Relaxed crystal structures

RbAlO2 (Fd-3m), relaxed in HSE06:
{"group": "Fd-3m", "origin": 2, "cell": {"a": 8.034}, "sites": [["Rb", "8a", 0.125, 0.125, 0.125], ["Al", "8b", 0.375, 0.375, 0.375], ["O", "16d", 0.5, 0.5, 0.5]]}

CsGaO2 (Fd-3m), relaxed in HSE06:
{"group": "Fd-3m", "origin": 2, "cell": {"a": 8.425}, "sites": [["Cs", "8a", 0.125, 0.125, 0.125], ["Ga", "8b", 0.375, 0.375, 0.375], ["O", "16d", 0.5, 0.5, 0.5]]}

TlAlO2 (Fd-3m), relaxed in HSE06:
{"group": "Fd-3m", "origin": 2, "cell": {"a": 8.012}, "sites": [["Tl", "8a", 0.125, 0.125, 0.125], ["Al", "8b", 0.375, 0.375, 0.375], ["O", "16d", 0.5, 0.5, 0.5]]}

BaBeO2 (Fd-3m), relaxed in HSE06:
{"group": "Fd-3m", "origin": 2, "cell": {"a": 7.393}, "sites": [["Ba", "8a", 0.125, 0.125, 0.125], ["Be", "8b", 0.375, 0.375, 0.375], ["O", "16d", 0.5, 0.5, 0.5]]}

BaBeO2 (I-42d), relaxed in HSE06:
{"group": "I-42d", "cell": {"a": 5.32, "c": 7.074}, "sites": [["Be", "4a", 0, 0, 0], ["Ba", "4b", 0, 0, 0.5], ["O", "8d", 0.0977, 0.25, 0.125]]}

HgSiO2 (Fd-3m), relaxed in HSE06:
{"group": "Fd-3m", "origin": 2, "cell": {"a": 7.591}, "sites": [["Hg", "8a", 0.125, 0.125, 0.125], ["Si", "8b", 0.375, 0.375, 0.375], ["O", "16d", 0.5, 0.5, 0.5]]}

CsBO2 (Fd-3m), relaxed in HSE06:
{"group": "Fd-3m", "origin": 2, "cell": {"a": 7.208}, "sites": [["Cs", "8a", 0.125, 0.125, 0.125], ["B", "8b", 0.375, 0.375, 0.375], ["O", "16d", 0.5, 0.5, 0.5]]}
